Relaxed structures from a DFT study of SiH2Br2 adsorbed on Si-terminated hexagonal MoSi2(10-11)

They can include metastable forms and reference structures, such as a clean host or a free molecule. Learned potentials proposed many of the starting structures, and made any amorphous part.

A slab (Br2H2Mo18Si43), relaxed in rev-vdW-DF2 with the first 27 atoms held:
65
Lattice="10.3614 0 0 -1.1248 10.3002 0 0 0 25" pbc="T T F"
Si 4.466 0.665 6
Si 9.451 2.389 6.018
Si 7.545 4.098 6
Si 2.169 5.822 6.018
Si 0.262 7.532 6
Si 5.248 9.255 6.018
Si 1.502 1.751 6.596
Si 4.58 5.184 6.596
Si 7.659 8.617 6.596
Si 7.383 1.099 7.139
Mo 5.476 2.832 7.148
Si 0.1 4.532 7.139
Mo 8.555 6.265 7.148
Si 3.179 7.965 7.139
Mo 1.273 9.699 7.148
Mo 9.818 0.487 7.717
Mo 2.536 3.92 7.717
Mo 5.614 7.354 7.717
Si 3.408 1.566 8.296
Mo 8.417 3.292 8.287
Si 6.487 4.999 8.296
Mo 1.134 6.726 8.287
Si -0.796 8.433 8.296
Mo 4.213 10.159 8.287
Si 0.491 2.657 8.839
Si 3.57 6.09 8.839
Si 6.649 9.524 8.839
Si 1.391 0.373 9.374
Si 6.365 2.104 9.431
Si 4.471 3.806 9.374
Si 9.445 5.539 9.43
Si 7.549 7.239 9.374
Si 2.161 8.972 9.43
Si 8.769 1.481 10.084
Si 1.488 4.911 10.079
Si 4.566 8.347 10.085
Mo 2.344 2.556 10.477
Mo 5.421 5.991 10.48
Mo 8.5 9.425 10.48
Si 4.275 0.839 10.591
Si 7.354 4.274 10.589
Si 0.07 7.709 10.588
Mo 6.704 0.191 11.182
Mo 9.784 3.626 11.177
Mo 2.5 7.057 11.174
Mo 5.259 3.054 11.615
Mo 8.339 6.487 11.612
Mo 1.056 9.92 11.615
Si 0.318 1.282 11.837
Si 3.392 4.713 11.836
Si 6.476 8.146 11.834
Si 7.659 2.407 12.229
Si 0.378 5.839 12.223
Si 3.454 9.269 12.232
Si 8.778 0.021 12.831
Si 3.226 1.739 12.826
Si 1.493 3.451 12.827
Si 6.306 5.167 12.824
Si 4.57 6.884 12.83
Si 9.384 8.602 12.824
H 8.255 6.489 15.282
Br 0.91 6.272 15.6
Br 8.85 3.528 15.673
Si 9.178 5.684 16.119
H 9.008 5.891 17.578

A slab (Br2H2Mo18Si43), relaxed in rev-vdW-DF2 with the first 27 atoms held:
65
Lattice="10.3614 0 0 -1.1248 10.3002 0 0 0 25" pbc="T T F"
Si 4.466 0.665 6
Si 9.451 2.389 6.018
Si 7.545 4.098 6
Si 2.169 5.822 6.018
Si 0.262 7.532 6
Si 5.248 9.255 6.018
Si 1.502 1.751 6.596
Si 4.58 5.184 6.596
Si 7.659 8.617 6.596
Si 7.383 1.099 7.139
Mo 5.476 2.832 7.148
Si 0.1 4.532 7.139
Mo 8.555 6.265 7.148
Si 3.179 7.965 7.139
Mo 1.273 9.699 7.148
Mo 9.818 0.487 7.717
Mo 2.536 3.92 7.717
Mo 5.614 7.354 7.717
Si 3.408 1.566 8.296
Mo 8.417 3.292 8.287
Si 6.487 4.999 8.296
Mo 1.134 6.726 8.287
Si -0.796 8.433 8.296
Mo 4.213 10.159 8.287
Si 0.491 2.657 8.839
Si 3.57 6.09 8.839
Si 6.649 9.524 8.839
Si 1.391 0.373 9.373
Si 6.365 2.106 9.43
Si 4.47 3.806 9.374
Si 9.443 5.538 9.431
Si 7.549 7.239 9.374
Si 2.162 8.973 9.429
Si 8.77 1.481 10.085
Si 1.487 4.915 10.084
Si 4.567 8.344 10.079
Mo 2.342 2.559 10.48
Mo 5.423 5.99 10.477
Mo 8.5 9.425 10.48
Si 4.274 0.842 10.588
Si 7.354 4.272 10.591
Si 0.071 7.708 10.589
Mo 6.703 0.191 11.174
Mo 9.782 3.624 11.182
Mo 2.502 7.06 11.177
Mo 5.259 3.054 11.615
Mo 8.338 6.488 11.615
Mo 1.056 9.921 11.612
Si 0.318 1.28 11.834
Si 3.397 4.716 11.837
Si 6.471 8.146 11.836
Si 7.658 2.403 12.232
Si 0.376 5.84 12.229
Si 3.457 9.272 12.223
Si 8.774 0.018 12.83
Si 3.227 1.736 12.823
Si 1.496 3.455 12.831
Si 6.305 5.173 12.826
Si 4.572 6.884 12.828
Si 9.386 8.6 12.824
H 0.962 9.963 15.277
Br 3.977 9.724 15.599
Br 1.536 6.999 15.678
Si 1.879 9.154 16.117
H 1.709 9.367 17.575

A slab (Br2H2Mo18Si43), relaxed in rev-vdW-DF2 with the first 27 atoms held:
65
Lattice="10.3614 0 0 -1.1248 10.3002 0 0 0 25" pbc="T T F"
Si 4.466 0.665 6
Si 9.451 2.389 6.018
Si 7.545 4.098 6
Si 2.169 5.822 6.018
Si 0.262 7.532 6
Si 5.248 9.255 6.018
Si 1.502 1.751 6.596
Si 4.58 5.184 6.596
Si 7.659 8.617 6.596
Si 7.383 1.099 7.139
Mo 5.476 2.832 7.148
Si 0.1 4.532 7.139
Mo 8.555 6.265 7.148
Si 3.179 7.965 7.139
Mo 1.273 9.699 7.148
Mo 9.818 0.487 7.717
Mo 2.536 3.92 7.717
Mo 5.614 7.354 7.717
Si 3.408 1.566 8.296
Mo 8.417 3.292 8.287
Si 6.487 4.999 8.296
Mo 1.134 6.726 8.287
Si -0.796 8.433 8.296
Mo 4.213 10.159 8.287
Si 0.491 2.657 8.839
Si 3.57 6.09 8.839
Si 6.649 9.524 8.839
Si 1.391 0.373 9.374
Si 6.364 2.104 9.431
Si 4.47 3.806 9.374
Si 9.445 5.539 9.429
Si 7.548 7.239 9.373
Si 2.161 8.972 9.43
Si 8.769 1.481 10.084
Si 1.488 4.911 10.079
Si 4.566 8.348 10.085
Mo 2.344 2.556 10.477
Mo 5.421 5.991 10.48
Mo 8.5 9.426 10.48
Si 4.275 0.839 10.591
Si 7.354 4.274 10.589
Si 0.07 7.709 10.588
Mo 6.703 0.191 11.182
Mo 9.784 3.627 11.177
Mo 2.5 7.057 11.174
Mo 5.259 3.054 11.615
Mo 8.339 6.488 11.611
Mo 1.056 9.92 11.615
Si 0.318 1.282 11.837
Si 3.392 4.713 11.836
Si 6.476 8.146 11.834
Si 7.659 2.407 12.229
Si 0.378 5.839 12.224
Si 3.454 9.269 12.232
Si 8.779 0.022 12.831
Si 3.226 1.739 12.827
Si 1.493 3.451 12.828
Si 6.306 5.167 12.824
Si 4.57 6.884 12.83
Si 9.385 8.602 12.823
H 8.24 6.503 15.261
Br 0.894 6.295 15.605
Br 8.841 3.548 15.685
Si 9.159 5.709 16.113
H 8.976 5.931 17.569

A slab (Br2H2Mo18Si43), relaxed in rev-vdW-DF2 with the first 27 atoms held:
65
Lattice="10.3614 0 0 -1.1248 10.3002 0 0 0 25" pbc="T T F"
Si 4.466 0.665 6
Si 9.451 2.389 6.018
Si 7.545 4.098 6
Si 2.169 5.822 6.018
Si 0.262 7.532 6
Si 5.248 9.255 6.018
Si 1.502 1.751 6.596
Si 4.58 5.184 6.596
Si 7.659 8.617 6.596
Si 7.383 1.099 7.139
Mo 5.476 2.832 7.148
Si 0.1 4.532 7.139
Mo 8.555 6.265 7.148
Si 3.179 7.965 7.139
Mo 1.273 9.699 7.148
Mo 9.818 0.487 7.717
Mo 2.536 3.92 7.717
Mo 5.614 7.354 7.717
Si 3.408 1.566 8.296
Mo 8.417 3.292 8.287
Si 6.487 4.999 8.296
Mo 1.134 6.726 8.287
Si -0.796 8.433 8.296
Mo 4.213 10.159 8.287
Si 0.491 2.657 8.839
Si 3.57 6.09 8.839
Si 6.649 9.524 8.839
Si 1.391 0.373 9.373
Si 6.364 2.105 9.431
Si 4.47 3.806 9.374
Si 9.444 5.539 9.43
Si 7.549 7.24 9.372
Si 2.161 8.971 9.431
Si 8.768 1.482 10.086
Si 1.486 4.913 10.083
Si 4.565 8.348 10.084
Mo 2.343 2.557 10.479
Mo 5.421 5.991 10.477
Mo 8.5 9.426 10.478
Si 4.274 0.841 10.589
Si 7.354 4.274 10.59
Si 0.071 7.709 10.588
Mo 6.702 0.193 11.182
Mo 9.783 3.627 11.184
Mo 2.5 7.056 11.182
Mo 5.259 3.055 11.616
Mo 8.338 6.489 11.609
Mo 1.054 9.921 11.614
Si 0.316 1.28 11.832
Si 3.395 4.713 11.832
Si 6.478 8.15 11.832
Si 7.659 2.409 12.236
Si 0.376 5.844 12.232
Si 3.453 9.274 12.233
Si 8.778 0.019 12.831
Si 3.226 1.737 12.826
Si 1.49 3.45 12.826
Si 6.309 5.173 12.826
Si 4.579 6.892 12.819
Si 9.383 8.598 12.826
H 2.997 5.613 15.141
Br 0.035 5.869 15.764
Br 2.541 8.532 15.876
Si 2.181 6.352 16.138
H 2.493 5.993 17.542

A slab (Br2H2Mo18Si43), relaxed in rev-vdW-DF2 with the first 27 atoms held:
65
Lattice="10.3614 0 0 -1.1248 10.3002 0 0 0 25" pbc="T T F"
Si 4.466 0.665 6
Si 9.451 2.389 6.018
Si 7.545 4.098 6
Si 2.169 5.822 6.018
Si 0.262 7.532 6
Si 5.248 9.255 6.018
Si 1.502 1.751 6.596
Si 4.58 5.184 6.596
Si 7.659 8.617 6.596
Si 7.383 1.099 7.139
Mo 5.476 2.832 7.148
Si 0.1 4.532 7.139
Mo 8.555 6.265 7.148
Si 3.179 7.965 7.139
Mo 1.273 9.699 7.148
Mo 9.818 0.487 7.717
Mo 2.536 3.92 7.717
Mo 5.614 7.354 7.717
Si 3.408 1.566 8.296
Mo 8.417 3.292 8.287
Si 6.487 4.999 8.296
Mo 1.134 6.726 8.287
Si -0.796 8.433 8.296
Mo 4.213 10.159 8.287
Si 0.491 2.657 8.839
Si 3.57 6.09 8.839
Si 6.649 9.524 8.839
Si 1.392 0.372 9.374
Si 6.366 2.106 9.43
Si 4.47 3.806 9.374
Si 9.444 5.539 9.43
Si 7.549 7.239 9.374
Si 2.161 8.971 9.431
Si 8.771 1.477 10.079
Si 1.487 4.914 10.085
Si 4.566 8.348 10.084
Mo 2.342 2.558 10.48
Mo 5.421 5.992 10.48
Mo 8.501 9.423 10.477
Si 4.275 0.841 10.589
Si 7.353 4.276 10.588
Si 0.071 7.706 10.591
Mo 6.705 0.193 11.177
Mo 9.782 3.624 11.174
Mo 2.5 7.057 11.182
Mo 5.26 3.054 11.612
Mo 8.338 6.487 11.615
Mo 1.055 9.921 11.615
Si 0.313 1.28 11.836
Si 3.397 4.713 11.834
Si 6.476 8.149 11.837
Si 7.661 2.406 12.223
Si 0.375 5.836 12.232
Si 3.455 9.273 12.229
Si 8.776 0.018 12.828
Si 3.228 1.734 12.824
Si 1.491 3.451 12.83
Si 6.306 5.169 12.823
Si 4.574 6.888 12.831
Si 9.383 8.606 12.826
H 5.167 3.075 15.273
Br 8.181 2.85 15.602
Br 5.752 0.114 15.677
Si 6.084 2.271 16.116
H 5.91 2.484 17.573
